Relaxed point defects in K2PdS (Cmcm)

Each is one defect in a periodic cell, named by the atoms that it adds and removes. Nearby atoms may have rearranged, and its site needn't be the most stable one. Unless it was free, the lattice is the bulk crystal's, which may come from another functional.

One interstitial K atom (K25Pd12S12, charge +1), loosely relaxed in r2SCAN:
49
Lattice="-9.3135 0 5.8253 9.3135 0 5.8253 -4.6567 10.9733 0" pbc="T T T"
S -4.631 5.583 1.422
K -3.045 8.517 1.406
S 0.042 1.909 1.467
K -1.597 5.464 2.052
Pd -4.512 3.697 2.881
Pd -4.612 10.947 2.872
Pd 0.222 7.475 3.054
S -4.587 1.783 4.324
K -1.537 2.625 4.306
K 1.669 2.575 4.334
K -6.289 6.186 4.319
K 3.094 6.261 4.337
S -4.626 8.986 4.278
S 4.735 1.745 4.42
K -7.625 2.571 4.376
K -7.644 9.781 4.365
K -10.87 9.941 4.378
K -1.599 9.904 4.4
K 1.672 9.923 4.42
S 0.112 5.467 4.5
K -3.063 6.271 4.647
Pd -4.616 10.881 5.72
Pd -4.66 3.643 5.833
Pd 4.324 3.684 5.809
K 7.141 3.551 5.944
Pd -9.311 7.29 5.864
Pd 0.031 7.362 5.917
K -2.996 0.991 6.964
S 0.134 1.854 7.074
K 3.059 8.342 7.241
K -6.219 1.099 7.345
K 3.123 1.081 7.293
K -7.667 4.73 7.305
K -1.568 4.727 7.294
K 1.637 4.726 7.28
S -4.625 5.523 7.322
K -6.217 8.358 7.271
K -2.966 8.389 7.285
S -9.259 9.233 7.278
K 6.332 0.897 7.424
S 0.034 9.213 7.393
Pd -4.475 10.884 8.592
Pd -4.518 3.612 8.764
Pd 0.013 7.256 8.802
K -1.545 2.122 9.49
K -3.023 6.345 10.13
S -4.599 9.108 10.172
S -0.04 5.338 10.257
Pd -0.01 0.075 11.59

One interstitial Pd atom (K24Pd13S12, charge -2), relaxed in r2SCAN:
49
Lattice="-9.3135 0 5.8253 9.3135 0 5.8253 -4.6567 10.9733 0" pbc="T T T"
K -2.885 8.309 1.366
S 0.014 1.761 1.539
K -1.788 4.377 1.83
Pd 0.009 7.093 2.847
Pd -4.724 3.706 2.91
Pd -4.589 10.84 2.952
K -7.526 10.167 4.031
S -4.667 1.814 4.324
K 3.058 6.261 4.339
S 4.663 1.737 4.409
K 1.615 2.44 4.432
K -3.031 6.253 4.352
S -4.628 8.934 4.427
K -1.61 2.484 4.512
K -7.729 2.684 4.46
S 0.02 5.327 4.463
K -6.432 6.237 4.492
K -1.663 9.882 4.506
K 1.652 9.896 4.494
Pd -9.336 8.557 5.658
Pd -4.63 3.656 5.847
Pd 4.635 3.677 5.826
Pd 0.003 7.277 5.843
Pd 4.632 10.893 5.841
Pd -4.639 10.87 5.862
Pd -9.294 5.99 6.026
K -6.236 0.893 7.221
K 3.047 1.136 7.249
K 6.274 1.093 7.174
K -1.652 4.653 7.188
K 1.66 4.665 7.179
K -6.443 8.301 7.203
S -0.016 9.224 7.223
K -3.049 0.925 7.307
S -0.001 1.839 7.276
S -4.603 5.563 7.325
S 4.626 5.613 7.262
K 3.033 8.297 7.332
K -3.058 8.288 7.351
K -7.485 4.364 7.668
S -9.321 9.293 7.854
Pd -4.734 10.937 8.75
Pd -4.576 3.615 8.763
Pd -0.009 7.458 8.839
S 0.007 5.258 9.653
K -1.826 10.19 9.84
K -1.604 2.652 10.2
S -4.71 8.988 10.187
K -2.87 6.247 10.306

One interstitial Pd atom (K24Pd13S12, charge -1, atomic moments summing to 0.6 μB), relaxed in r2SCAN:
49
Lattice="-9.3135 0 5.8253 9.3135 0 5.8253 -4.6567 10.9733 0" pbc="T T T"
K -2.903 8.318 1.374
S 0.002 1.783 1.527
K -1.799 4.392 1.817
Pd 0.011 7.123 2.847
Pd -4.72 3.691 2.922
Pd -4.587 10.859 2.94
K -7.514 10.153 4.043
S -4.656 1.792 4.332
K 3.065 6.255 4.345
S 4.66 1.733 4.414
K 1.62 2.445 4.43
S 0.015 5.348 4.437
K -3.044 6.249 4.357
S -4.625 8.961 4.414
K -1.601 2.487 4.499
K -7.72 2.652 4.453
K -6.411 6.228 4.48
K -1.655 9.88 4.502
K 1.649 9.892 4.491
Pd -9.329 8.539 5.641
Pd -4.628 3.642 5.844
Pd 4.634 3.669 5.83
Pd 0.002 7.278 5.841
Pd 4.628 10.903 5.843
Pd -4.641 10.881 5.855
Pd -9.297 6.006 6.042
K -6.246 0.925 7.23
K 6.261 1.091 7.193
K -1.651 4.66 7.19
K 1.654 4.667 7.181
K -6.417 8.312 7.215
S -0.012 9.201 7.248
K -3.046 0.962 7.308
K 3.042 1.131 7.253
S -0.002 1.843 7.271
S -4.611 5.544 7.319
S 4.624 5.588 7.273
K -3.065 8.293 7.345
K 3.048 8.301 7.327
K -7.487 4.378 7.652
S -9.317 9.305 7.81
Pd -4.721 10.943 8.749
Pd -4.588 3.61 8.765
Pd -0.009 7.426 8.838
S 0.003 5.244 9.698
K -1.824 10.174 9.858
K -1.61 2.615 10.202
S -4.704 9.004 10.191
K -2.893 6.236 10.3

One interstitial S atom (K24Pd12S13, charge -2), loosely relaxed in r2SCAN:
49
Lattice="-9.3135 0 5.8253 9.3135 0 5.8253 -4.6567 10.9733 0" pbc="T T T"
Pd -4.574 10.801 0.157
S -4.719 5.494 1.545
K -3.041 8.135 1.461
S 0.022 1.673 1.701
K -1.688 4.471 1.796
Pd -0.022 7.126 2.881
Pd -4.692 3.609 3.013
Pd -4.777 10.799 3.115
K -1.879 9.964 3.835
K 1.761 9.869 3.98
S 4.588 1.859 4.255
S -4.611 1.708 4.502
K -7.675 2.314 4.46
K -3.025 6.237 4.469
K 3.084 6.213 4.499
K -1.609 2.53 4.564
K 1.588 2.49 4.612
S 0.029 5.347 4.564
K -6.451 6.049 4.583
S -4.745 8.901 4.558
K -10.898 9.765 4.608
K -7.69 9.812 4.657
S -9.309 4.601 5.211
Pd -0.021 7.489 5.568
Pd 4.598 3.606 5.886
Pd -4.554 3.673 5.881
Pd -9.303 6.973 5.998
S -0.188 9.911 6.027
Pd -4.748 10.903 5.985
K -2.931 8.49 7.226
K -6.227 1.136 7.277
K -3.051 1.124 7.34
S -4.535 5.642 7.297
K -6.271 8.214 7.326
S -9.325 9.08 7.263
K 2.991 1.098 7.41
S -0.052 1.868 7.433
K 2.95 8.359 7.351
K 6.244 0.955 7.462
K -1.505 4.89 7.533
K -7.603 4.525 7.634
K 1.551 4.849 7.558
Pd 0.022 8.87 7.967
Pd -4.586 3.76 8.737
Pd -4.64 10.863 8.843
S 0.163 7.177 9.375
K -2.746 6.082 10.333
S -4.58 8.938 10.287
K -1.676 2.279 10.417

K in place of one Pd atom (K25Pd11S12, charge +1), loosely relaxed in r2SCAN:
48
Lattice="-9.3135 0 5.8253 9.3135 0 5.8253 -4.6567 10.9733 0" pbc="T T T"
K -1.629 4.787 1.49
S -4.678 5.547 1.475
K -2.974 8.23 1.511
S 0.011 2.166 1.799
Pd -4.701 3.645 2.932
Pd -0.057 7.341 2.899
Pd 0.013 0.075 2.981
K -10.878 9.79 4.246
K 1.566 9.788 4.242
K -7.616 2.743 4.322
K 3.053 6.15 4.325
S -4.649 9.127 4.303
S -4.709 1.702 4.384
S 4.727 1.724 4.401
S -0.016 5.461 4.402
K -6.264 6.235 4.391
K -3.052 6.208 4.385
K -7.682 9.927 4.365
K -1.62 9.936 4.375
K -1.656 2.642 4.465
K 1.663 2.648 4.463
Pd 0.007 0.001 5.821
K 9.269 0.003 5.82
Pd -4.668 3.619 5.819
Pd 4.679 3.641 5.848
Pd -9.326 7.333 5.799
Pd 0.02 7.356 5.827
S -4.634 5.514 7.245
K -6.311 8.329 7.181
K -2.99 8.331 7.181
S -9.374 9.251 7.245
K -3.031 1.04 7.268
K 3.031 1.048 7.281
S -0.001 1.848 7.34
K 1.615 4.738 7.255
K -7.702 4.825 7.32
K -1.598 4.771 7.256
K 2.964 8.227 7.329
S 0.061 9.275 7.261
K -6.22 1.185 7.398
K 6.223 1.19 7.405
Pd -4.592 3.634 8.747
Pd 0.052 7.333 8.714
Pd -4.662 10.899 8.662
S -4.655 8.809 9.846
K -1.678 2.757 10.123
S 0.03 5.429 10.169
K -3.02 6.189 10.157

K in place of one Pd atom (K25Pd11S12, charge -1), loosely relaxed in r2SCAN:
48
Lattice="-9.3135 0 5.8253 9.3135 0 5.8253 -4.6567 10.9733 0" pbc="T T T"
K -1.667 4.772 1.466
S -4.709 5.603 1.482
K -2.965 8.25 1.565
S -0.014 2.171 1.836
Pd -4.69 3.666 2.909
Pd -0.042 7.318 2.912
Pd -0.006 0.065 3.035
K -7.62 2.706 4.253
K 3.019 6.193 4.349
K -10.93 9.808 4.288
K 1.58 9.807 4.28
S -4.676 1.718 4.35
S 4.64 1.752 4.394
S -0.034 5.443 4.423
K -6.28 6.215 4.399
K -3.055 6.211 4.382
S -4.678 9.066 4.354
K -7.704 9.943 4.372
K -1.647 9.95 4.372
K -1.656 2.647 4.463
K 1.621 2.654 4.473
Pd -0.023 0 5.825
Pd -4.671 3.623 5.801
Pd 4.624 3.675 5.845
Pd -9.311 7.3 5.805
Pd -0.023 7.351 5.848
K 4.626 10.971 5.825
S -4.656 5.532 7.227
K -6.314 8.321 7.181
K -3.036 8.327 7.18
K -3.048 1.025 7.276
K 3.009 1.032 7.284
S -0.017 1.909 7.295
K -7.708 4.786 7.323
K -1.635 4.763 7.261
K 1.591 4.756 7.262
S -9.334 9.223 7.255
S -0.019 9.256 7.302
K -6.276 1.161 7.369
K 6.233 1.169 7.363
K 2.919 8.264 7.422
Pd -4.681 10.909 8.613
Pd -4.652 3.658 8.738
Pd -0.004 7.307 8.741
S -4.669 8.802 9.809
K -1.729 2.727 10.07
S 0.018 5.372 10.171
K -3.025 6.204 10.168

K in place of one S atom (K25Pd12S11, charge +1), loosely relaxed in r2SCAN:
48
Lattice="-9.3135 0 5.8253 9.3135 0 5.8253 -4.6567 10.9733 0" pbc="T T T"
Pd -4.673 10.94 0.032
K 0.007 2.706 1.446
K -1.821 5.19 1.458
K -3.093 8.484 1.458
Pd -4.621 3.615 2.895
Pd -0.001 7.315 2.936
Pd -4.67 10.948 2.878
K -7.599 2.551 4.144
S 0.007 5.3 4.28
K -6.26 6.214 4.302
K -7.68 9.853 4.337
S -4.653 1.693 4.353
S 4.658 1.692 4.385
K -3.043 6.21 4.45
K 3.053 6.214 4.437
S -4.657 8.987 4.448
K -10.954 9.853 4.374
K -1.641 9.853 4.366
K 1.635 9.855 4.401
S -9.306 5.299 4.46
K -1.706 2.552 4.578
K 1.712 2.552 4.588
Pd -4.691 3.598 5.823
Pd 4.687 3.615 5.84
Pd -0.001 7.223 5.8
Pd -9.311 7.316 5.804
Pd -4.654 10.949 5.791
K 6.208 0.95 7.282
K -6.215 0.978 7.282
K -3.048 0.99 7.28
K 3.048 0.957 7.282
S 0.003 1.833 7.28
K -1.575 4.719 7.276
K 1.591 4.731 7.283
K -7.489 5.187 7.282
S -4.545 5.501 7.282
S 4.554 5.552 7.281
K -3.045 8.332 7.281
K -6.23 8.428 7.281
K 3.025 8.4 7.283
S -0.024 9.104 7.283
S -9.306 9.185 7.283
Pd -4.689 3.596 8.738
Pd -0.006 7.217 8.763
Pd -4.653 10.949 8.768
K -1.709 2.553 9.981
K -3.043 6.208 10.115
S -4.657 8.986 10.111

K in place of one S atom (K25Pd12S11, charge -1), relaxed in r2SCAN:
48
Lattice="-9.3135 0 5.8253 9.3135 0 5.8253 -4.6567 10.9733 0" pbc="T T T"
Pd -4.695 10.85 0.08
K -0.036 2.633 1.451
K -1.788 5.192 1.456
K -3.092 8.423 1.456
Pd -4.692 10.847 2.827
Pd -4.618 3.609 2.896
Pd -0.001 7.365 2.954
K -7.589 2.57 4.182
S 0.009 5.367 4.334
K -6.253 6.182 4.319
K -7.644 9.868 4.306
S -4.648 1.657 4.357
S 4.664 1.657 4.382
S -9.305 5.362 4.408
K -3.045 6.19 4.43
K 3.06 6.185 4.42
K -10.986 9.88 4.388
K -1.674 9.88 4.351
K 1.671 9.87 4.431
S -4.653 8.93 4.536
K -1.7 2.553 4.562
K 1.722 2.568 4.553
Pd -4.656 3.593 5.823
Pd 4.687 3.614 5.839
Pd -0.007 7.275 5.827
Pd -9.311 7.36 5.789
Pd -4.657 10.943 5.792
K -6.273 1.001 7.282
K -3.058 1 7.28
K 3.039 1.005 7.281
K 6.235 0.993 7.281
S -0.004 1.847 7.277
K -1.571 4.716 7.279
K 1.605 4.723 7.282
K -7.494 5.182 7.284
S -4.526 5.514 7.282
S 4.566 5.569 7.282
K -3.019 8.324 7.281
K 2.975 8.345 7.285
K -6.243 8.395 7.28
S -9.307 9.218 7.282
S -0.047 9.201 7.285
Pd -4.661 3.59 8.74
Pd -0.009 7.268 8.741
Pd -4.655 10.942 8.757
K -1.701 2.552 9.995
S -4.652 8.934 10.023
K -3.046 6.187 10.129

K in place of one S atom (K25Pd12S11, charge -3), relaxed in r2SCAN:
48
Lattice="-9.3135 0 5.8253 9.3135 0 5.8253 -4.6567 10.9733 0" pbc="T T T"
Pd -4.674 10.918 0.084
K -0.024 2.694 1.449
K -1.809 5.188 1.455
K -3.106 8.46 1.46
Pd -4.686 10.925 2.831
Pd -4.594 3.628 2.883
Pd -0.01 7.343 2.973
K -7.572 2.539 4.195
S 0.001 5.306 4.335
K -6.277 6.192 4.3
K -7.653 9.882 4.307
S -4.639 1.676 4.355
S 4.672 1.678 4.382
K -3.047 6.188 4.433
K 3.034 6.192 4.442
K -11.002 9.889 4.385
K -1.69 9.888 4.353
K 1.662 9.882 4.433
K -1.703 2.52 4.527
K 1.737 2.543 4.542
S -4.674 8.903 4.547
Pd -4.652 3.608 5.826
Pd -0.03 7.241 5.828
Pd -9.324 7.342 5.764
Pd -4.65 10.938 5.787
Pd 4.714 3.631 5.853
K -6.224 0.989 7.285
K -3.029 0.991 7.28
K 3.065 1.013 7.281
K 6.231 0.953 7.279
S 0.03 1.859 7.277
K -1.583 4.667 7.279
K 1.617 4.687 7.284
K -7.467 5.191 7.284
S -4.515 5.558 7.28
S 4.543 5.638 7.283
K -3.035 8.347 7.281
K -6.249 8.401 7.279
K 2.977 8.389 7.28
S -9.302 9.173 7.282
S -0.068 9.169 7.281
Pd -4.656 3.612 8.736
Pd -0.031 7.246 8.739
Pd -4.653 10.938 8.764
K -1.703 2.519 10.031
S -4.674 8.907 10.014
K -3.047 6.185 10.128
S 0.003 5.305 10.229

K in place of one S atom (K25Pd12S11, charge -2, atomic moments summing to 0.6 μB), relaxed in r2SCAN:
48
Lattice="-9.3135 0 5.8253 9.3135 0 5.8253 -4.6567 10.9733 0" pbc="T T T"
Pd -4.689 10.867 0.085
K -0.007 2.655 1.449
K -1.811 5.188 1.455
K -3.104 8.447 1.458
Pd -4.683 10.875 2.827
Pd -4.62 3.619 2.884
Pd -0.006 7.356 2.962
K -7.571 2.562 4.183
S -0.002 5.352 4.34
K -6.267 6.187 4.307
K -7.637 9.875 4.299
S -4.64 1.661 4.358
S 4.67 1.658 4.374
S -9.313 5.349 4.406
K -3.054 6.179 4.429
K 3.044 6.189 4.433
K -10.99 9.887 4.392
K -1.679 9.885 4.35
K 1.677 9.874 4.44
K -1.696 2.53 4.521
S -4.653 8.919 4.545
K 1.739 2.564 4.554
Pd -4.649 3.596 5.823
Pd 4.689 3.619 5.84
Pd -0.036 7.269 5.83
Pd -9.313 7.357 5.785
Pd -4.646 10.94 5.793
K -6.246 0.997 7.282
K -3.038 0.996 7.28
K 3.052 1.015 7.282
K 6.236 0.976 7.281
S 0.009 1.851 7.277
K -1.576 4.687 7.281
K 1.605 4.717 7.281
K -7.478 5.187 7.284
S -4.514 5.527 7.28
S 4.541 5.608 7.277
K -3.033 8.332 7.281
K -6.246 8.401 7.279
K 2.957 8.361 7.287
S -9.3 9.202 7.286
S -0.07 9.192 7.286
Pd -4.657 3.594 8.734
Pd -0.031 7.265 8.743
Pd -4.646 10.94 8.758
K -1.696 2.527 10.035
S -4.652 8.92 10.013
K -3.054 6.175 10.131

Pd in place of one K atom (K23Pd13S12, charge -1), relaxed in r2SCAN:
48
Lattice="-9.3135 0 5.8253 9.3135 0 5.8253 -4.6567 10.9733 0" pbc="T T T"
K -2.988 8.311 1.449
S -0.075 1.763 1.452
K -1.242 4.67 1.452
S -4.614 5.512 1.453
Pd -4.649 3.612 2.91
Pd 0.072 7.213 2.904
Pd -4.669 10.873 2.922
K 1.665 2.835 3.972
K -3.101 6.166 4.297
K -10.946 9.894 4.349
S -4.663 1.691 4.367
S 4.652 1.69 4.364
K -1.612 2.543 4.378
K -6.352 6.197 4.37
K 2.963 6.198 4.366
S -4.634 8.998 4.402
K -7.682 9.846 4.371
K 1.631 9.847 4.358
K -1.634 9.894 4.378
S -0.091 5.41 4.483
K -7.649 2.832 4.756
Pd 0.017 0.023 5.808
Pd -4.645 3.618 5.821
Pd 4.669 3.61 5.822
Pd -9.241 7.211 5.823
Pd -0.057 7.352 5.839
Pd 4.646 10.875 5.806
K -6.306 1.035 7.279
K -3.072 1.063 7.279
K 2.948 1.139 7.277
K 6.211 1.074 7.28
S -0.056 1.908 7.275
K -1.724 4.723 7.278
K 1.586 4.663 7.278
S -4.892 5.459 7.278
Pd -7.249 5.708 7.281
K -3.046 8.334 7.276
K 3.024 8.334 7.279
K -6.225 8.522 7.278
S -9.283 9.156 7.276
S -0.018 9.278 7.279
Pd 0.015 0.021 8.739
Pd -4.651 3.62 8.738
Pd -0.064 7.349 8.715
S -0.091 5.407 10.071
K -1.612 2.541 10.174
S -4.633 9.001 10.151
K -3.099 6.166 10.256

Pd in place of one K atom (K23Pd13S12, charge -3), relaxed in r2SCAN:
48
Lattice="-9.3135 0 5.8253 9.3135 0 5.8253 -4.6567 10.9733 0" pbc="T T T"
S -0.164 1.623 1.453
K -0.623 4.714 1.453
K -3.062 8.297 1.456
Pd -4.707 3.656 2.913
Pd -0.078 7.412 2.963
Pd -4.775 10.794 2.957
K 1.645 2.842 3.999
K 2.924 6.125 4.185
K -1.629 2.585 4.343
K -3.073 6.18 4.289
S -4.687 1.721 4.362
S 4.624 1.719 4.369
S -4.731 8.925 4.449
K -7.742 9.895 4.36
K 1.573 9.896 4.367
K -11.052 9.968 4.372
K -1.74 9.968 4.362
S -0.079 5.503 4.538
K -6.391 6.128 4.54
K -7.668 2.842 4.73
Pd -4.48 3.649 5.814
Pd 4.602 3.655 5.814
Pd -9.393 7.41 5.768
Pd 4.538 10.794 5.776
Pd -4.737 10.933 5.836
Pd -0.076 7.455 5.858
K -3.068 1.043 7.277
K 2.924 1.174 7.279
K 6.127 1.161 7.279
K -6.336 1.265 7.275
S -0.054 1.868 7.279
Pd -6.695 4.675 7.272
K -1.489 4.667 7.278
K 1.614 4.707 7.276
S 4.619 5.544 7.275
S -4.297 5.606 7.279
K -6.402 8.121 7.277
K 2.916 8.292 7.279
K -3.071 8.405 7.279
S -9.399 9.297 7.279
S -0.073 9.407 7.279
Pd -4.484 3.637 8.734
Pd -0.08 7.454 8.698
Pd -4.726 10.931 8.718
S -0.079 5.502 10.016
S -4.728 8.927 10.108
K -1.629 2.584 10.21
K -3.074 6.178 10.264

Pd in place of one K atom (K23Pd13S12, charge -2, atomic moments summing to 0.6 μB), loosely relaxed in r2SCAN:
48
Lattice="-9.3135 0 5.8253 9.3135 0 5.8253 -4.6567 10.9733 0" pbc="T T T"
S -0.14 1.653 1.453
K -0.744 4.727 1.453
S -4.665 5.536 1.45
K -3.062 8.317 1.455
Pd -4.701 3.646 2.902
Pd -4.741 10.827 2.941
Pd -0.069 7.396 2.966
K 1.648 2.819 4.021
K 2.931 6.158 4.238
S -4.685 1.71 4.343
K -1.621 2.577 4.348
K -3.078 6.176 4.271
S 4.628 1.71 4.383
S -4.725 8.967 4.428
K -7.738 9.892 4.357
K 1.575 9.893 4.369
K -11.037 9.952 4.367
K -1.724 9.951 4.364
S -0.095 5.488 4.531
K -6.381 6.158 4.494
K -7.668 2.819 4.708
Pd -4.495 3.619 5.797
Pd 4.61 3.642 5.824
Pd -9.385 7.396 5.764
Pd 4.568 10.827 5.791
Pd -4.724 10.947 5.832
Pd -0.073 7.425 5.857
K -3.061 1.034 7.278
K 6.165 1.14 7.28
K -6.324 1.222 7.277
K 2.93 1.158 7.279
S -0.045 1.889 7.277
K -1.561 4.72 7.278
K 1.607 4.71 7.276
Pd -6.694 4.757 7.275
S -4.413 5.545 7.277
K -6.396 8.202 7.278
K 2.934 8.313 7.278
K -3.077 8.381 7.28
S -9.389 9.276 7.278
S -0.073 9.353 7.277
Pd -0.072 7.429 8.699
Pd -4.713 10.948 8.722
Pd -4.493 3.619 8.752
S -0.093 5.489 10.022
S -4.725 8.968 10.129
K -1.621 2.577 10.206
K -3.077 6.174 10.284

Pd in place of one S atom (K24Pd13S11, charge -2), relaxed in r2SCAN:
48
Lattice="-9.3135 0 5.8253 9.3135 0 5.8253 -4.6567 10.9733 0" pbc="T T T"
Pd 0.024 2.001 1.455
K -1.632 4.871 1.455
K -3.036 8.37 1.455
Pd -4.664 3.655 2.91
Pd -0.007 7.382 2.943
Pd -4.674 10.77 2.908
K -1.592 2.566 4.326
K 1.611 2.578 4.323
K -7.65 9.911 4.335
S -4.648 1.721 4.361
S 4.663 1.721 4.375
K -7.702 2.58 4.413
S 0.002 5.475 4.433
K -6.276 6.207 4.368
K -3.033 6.214 4.382
K 3.037 6.208 4.369
K -10.978 9.926 4.382
K -1.666 9.927 4.355
K 1.663 9.911 4.404
S -4.65 8.943 4.551
Pd -4.622 3.631 5.817
Pd 4.635 3.653 5.828
Pd -9.317 7.382 5.795
Pd 4.643 10.766 5.83
Pd -4.661 10.963 5.837
Pd -0.009 7.379 5.852
K -6.333 1.09 7.28
K -3.044 1.085 7.281
K 3.037 1.116 7.282
K 6.34 1.107 7.28
S -0.009 1.903 7.282
K -1.599 4.717 7.282
K 1.612 4.723 7.281
K -7.679 4.898 7.28
S -4.595 5.534 7.281
S 4.614 5.579 7.281
K -6.284 8.346 7.28
K -2.998 8.347 7.281
K 2.978 8.355 7.283
S -9.306 9.273 7.281
S -0.026 9.344 7.28
Pd -4.621 3.635 8.748
Pd -0.013 7.38 8.709
Pd -4.662 10.965 8.73
S -4.649 8.941 10.011
S 0.001 5.476 10.128
K -1.594 2.566 10.238
K -3.033 6.212 10.183

Pd in place of one S atom (K24Pd13S11, charge -4), relaxed in r2SCAN:
48
Lattice="-9.3135 0 5.8253 9.3135 0 5.8253 -4.6567 10.9733 0" pbc="T T T"
Pd 0.03 2.003 1.456
K -1.65 4.856 1.456
S -4.715 5.641 1.456
K -3.039 8.401 1.455
Pd -4.664 3.682 2.899
Pd -4.666 10.797 2.918
Pd -0.013 7.353 2.963
K -1.598 2.552 4.309
K 1.615 2.56 4.312
K -6.298 6.222 4.349
K -7.657 9.933 4.338
S -4.643 1.75 4.354
S 4.671 1.751 4.383
K -7.698 2.56 4.424
K -3.028 6.222 4.383
K 3.014 6.224 4.389
K -10.991 9.939 4.372
K -1.678 9.941 4.364
K 1.656 9.931 4.4
S 0 5.42 4.454
S -4.673 8.922 4.565
Pd -4.614 3.656 5.818
Pd 4.644 3.683 5.837
Pd -9.322 7.354 5.773
Pd 4.648 10.795 5.819
Pd -4.657 10.969 5.839
Pd -0.025 7.354 5.855
K -6.285 1.065 7.281
K -3 1.076 7.282
K 3.038 1.115 7.281
K 6.322 1.078 7.28
S 0.023 1.932 7.282
K -1.609 4.681 7.282
K 1.628 4.686 7.28
K -7.653 4.872 7.281
S -4.59 5.577 7.281
K -6.281 8.351 7.281
K -3.008 8.368 7.28
K 2.978 8.393 7.283
S -9.295 9.221 7.281
S -0.043 9.32 7.281
Pd -4.615 3.659 8.745
Pd -0.023 7.351 8.705
Pd -4.656 10.971 8.728
S -4.672 8.922 9.998
S 0.001 5.42 10.108
K -3.027 6.223 10.181
K -1.599 2.555 10.254

Pd in place of one S atom (K24Pd13S11, charge -3, atomic moments summing to 0.6 μB), relaxed in r2SCAN:
48
Lattice="-9.3135 0 5.8253 9.3135 0 5.8253 -4.6567 10.9733 0" pbc="T T T"
Pd 0.024 2.005 1.455
K -1.641 4.86 1.456
S -4.708 5.609 1.456
K -3.036 8.393 1.455
Pd -4.663 3.666 2.904
Pd -0.007 7.367 2.95
Pd -4.667 10.789 2.913
K -1.596 2.554 4.317
K 1.612 2.566 4.316
K -7.652 9.921 4.332
S -4.646 1.734 4.358
S 4.666 1.735 4.378
K -7.701 2.567 4.42
S 0.002 5.451 4.442
K -6.284 6.212 4.359
K -3.03 6.216 4.38
K 3.028 6.214 4.377
K -10.984 9.933 4.38
K -1.671 9.934 4.357
K 1.661 9.92 4.406
S -4.66 8.933 4.556
Pd -4.619 3.644 5.817
Pd 4.638 3.668 5.831
Pd -9.316 7.368 5.788
Pd 4.647 10.784 5.826
Pd -4.66 10.966 5.839
Pd -0.019 7.367 5.853
K -6.304 1.078 7.281
K -3.024 1.081 7.28
K 3.036 1.115 7.282
K 6.327 1.091 7.28
S 0.004 1.918 7.282
K -1.606 4.698 7.282
K 1.618 4.706 7.281
K -7.666 4.878 7.281
S -4.592 5.555 7.281
K -6.278 8.352 7.281
K -3.007 8.362 7.279
K 2.979 8.38 7.283
S -9.295 9.248 7.281
S -0.041 9.332 7.28
Pd -4.621 3.646 8.746
Pd -0.019 7.367 8.708
Pd -4.66 10.969 8.73
S -4.66 8.931 10.006
S 0.002 5.452 10.12
K -1.597 2.557 10.246
K -3.03 6.215 10.185

S in place of one K atom (K23Pd12S13, charge -3), loosely relaxed in r2SCAN:
48
Lattice="-9.3135 0 5.8253 9.3135 0 5.8253 -4.6567 10.9733 0" pbc="T T T"
S -0.316 1.541 1.451
K -0.674 4.717 1.452
S -4.562 5.514 1.453
K -3.057 8.311 1.453
Pd -4.699 3.678 2.946
Pd -0.09 7.463 2.959
Pd -4.815 10.763 2.965
K 2.919 6.001 3.766
K 1.584 2.736 4.092
K -1.675 2.638 4.329
K -3.075 6.193 4.307
K -7.722 9.922 4.33
S -4.72 1.731 4.372
S 4.592 1.731 4.36
K 1.593 9.923 4.395
K -11.042 9.966 4.365
K -1.73 9.968 4.367
S -0.061 5.55 4.502
S -4.715 8.947 4.485
K -7.727 2.733 4.637
K -6.394 6.001 4.962
Pd -0.055 0 5.845
Pd 4.61 3.677 5.788
Pd -9.398 7.463 5.767
Pd -0.03 7.472 5.849
Pd 4.496 10.762 5.761
Pd -4.473 3.659 5.859
K -3.078 1.139 7.277
K -6.408 1.168 7.278
K 2.932 1.189 7.28
K 6.048 1.18 7.277
S -0.017 1.92 7.279
S -7.054 4.1 7.275
K -1.4 4.728 7.279
K 1.719 4.806 7.276
S -4.112 5.696 7.28
K 2.943 8.214 7.275
K -6.322 8.333 7.277
K -2.987 8.472 7.279
S -9.378 9.321 7.276
S -0.032 9.401 7.276
Pd -0.049 0.004 8.717
Pd -4.474 3.658 8.699
Pd -0.035 7.47 8.701
S -0.06 5.549 10.051
S -4.715 8.946 10.069
K -1.676 2.638 10.223
K -3.074 6.194 10.249

S in place of one Pd atom (K24Pd11S13, charge -2), loosely relaxed in r2SCAN:
48
Lattice="-9.3135 0 5.8253 9.3135 0 5.8253 -4.6567 10.9733 0" pbc="T T T"
S -4.645 10.953 0.054
K -3.124 8.508 1.308
K -2.748 1.113 1.504
K -1.66 4.938 1.501
S -0.017 2.527 2.105
Pd -4.721 3.642 2.859
Pd 0.006 0.219 2.96
Pd -0.045 7.396 2.962
S -4.643 9.144 4.211
S -4.728 1.68 4.281
K 3.02 6.065 4.343
K -6.27 6.24 4.285
K -3.069 6.256 4.297
K -7.735 9.952 4.344
K -1.555 9.965 4.336
S 4.74 1.724 4.374
S -9.266 5.387 4.393
K 1.955 9.87 4.364
K -7.758 2.455 4.493
S -0.043 5.547 4.516
K -1.687 2.674 4.6
K 1.658 2.66 4.594
Pd -4.709 3.561 5.731
Pd 0.005 0.01 5.79
Pd 4.693 3.621 5.827
Pd -9.346 7.36 5.816
Pd 0.057 7.416 5.917
K -6.309 8.319 7.029
K -2.963 8.306 7.032
S -4.608 5.43 7.134
K 3.109 8.504 7.163
K -3.092 1.01 7.306
K 3.082 1.023 7.294
K -6.593 1.115 7.298
K -7.675 4.93 7.296
S 4.607 5.587 7.253
S -9.378 9.254 7.276
S -0.006 1.826 7.412
K -1.587 4.707 7.36
K 1.612 4.734 7.354
S 0.073 9.296 7.367
Pd -4.657 10.746 8.623
Pd -4.606 3.582 8.688
Pd 0.06 7.332 8.786
S -4.641 8.476 9.523
K -3 6.054 10.141
K -1.918 9.869 10.164
K -1.504 2.439 10.381
